Relaxed structures: ZrVSb

In ZrVSb, every Sb atom was replaced by Sn or Pb. Each began in the structure of ZrVSb, and the atoms and the lattice relaxed within its symmetry.

ZrVSb (I4/mmm), relaxed in SOGGA11 (VASP):
{"group": "I4/mmm", "cell": {"a": 4.096, "c": 14.546}, "sites": [["Sb", "4e", 0, 0, 0.3678], ["V", "4c", 0, 0.5, 0], ["Zr", "4e", 0, 0, 0.1624]]}

ZrVSn (I4/mmm), relaxed in SOGGA11 (VASP):
{"group": "I4/mmm", "cell": {"a": 4.028, "c": 15.213}, "sites": [["Sn", "4e", 0, 0, 0.369], ["V", "4c", 0, 0.5, 0], ["Zr", "4e", 0, 0, 0.1705]]}

ZrVPb (I4/mmm), relaxed in PBEsol (our DFT code):
{"group": "I4/mmm", "cell": {"a": 3.964, "c": 15.152}, "sites": [["Pb", "4e", 0, 0, 0.3702], ["V", "4c", 0, 0.5, 0], ["Zr", "4e", 0, 0, 0.1732]]}

ZrVPb (I4/mmm), relaxed in SOGGA11 (VASP):
{"group": "I4/mmm", "cell": {"a": 4.074, "c": 15.245}, "sites": [["Pb", "4e", 0, 0, 0.3677], ["V", "4c", 0, 0.5, 0], ["Zr", "4e", 0, 0, 0.1683]]}

ZrVPb (I4/mmm), relaxed in r2SCAN+SOC (our DFT code):
{"group": "I4/mmm", "cell": {"a": 4.009, "c": 15.145}, "sites": [["Pb", "4e", 0, 0, 0.3692], ["V", "4c", 0, 0.5, 0], ["Zr", "4e", 0, 0, 0.1702]]}

ZrVPb (I4/mmm), relaxed in HSE06 (our DFT code):
{"group": "I4/mmm", "cell": {"a": 3.95, "c": 15.406}, "sites": [["Pb", "4e", 0, 0, 0.3717], ["V", "4c", 0, 0.5, 0], ["Zr", "4e", 0, 0, 0.1765]]}

ZrVPb (I4/mmm), held on the lattice of ZrVSb, relaxed in r2SCAN (our DFT code):
{"group": "I4/mmm", "cell": {"a": 4.027, "c": 14.433}, "sites": [["Pb", "4e", 0, 0, 0.3661], ["V", "4c", 0, 0.5, 0], ["Zr", "4e", 0, 0, 0.1635]]}

ZrVPb (I4/mmm), held on the lattice of ZrVSb, relaxed in PBEsol (our DFT code):
{"group": "I4/mmm", "cell": {"a": 3.984, "c": 14.338}, "sites": [["Pb", "4e", 0, 0, 0.3665], ["V", "4c", 0, 0.5, 0], ["Zr", "4e", 0, 0, 0.1646]]}

ZrVPb (I4/mmm), held on the lattice of ZrVSb, relaxed in SOGGA11 (VASP):
{"group": "I4/mmm", "cell": {"a": 4.096, "c": 14.547}, "sites": [["Pb", "4e", 0, 0, 0.3652], ["V", "4c", 0, 0.5, 0], ["Zr", "4e", 0, 0, 0.1627]]}

ZrVPb (I4/mmm), held on the lattice of ZrVSb, relaxed in r2SCAN+SOC (our DFT code):
{"group": "I4/mmm", "cell": {"a": 4.026, "c": 14.436}, "sites": [["Pb", "4e", 0, 0, 0.3661], ["V", "4c", 0, 0.5, 0], ["Zr", "4e", 0, 0, 0.1635]]}

ZrVPb (I4/mmm), held on the lattice of ZrVSb, relaxed in HSE06 (our DFT code):
{"group": "I4/mmm", "cell": {"a": 3.988, "c": 14.453}, "sites": [["Pb", "4e", 0, 0, 0.3669], ["V", "4c", 0, 0.5, 0], ["Zr", "4e", 0, 0, 0.1656]]}
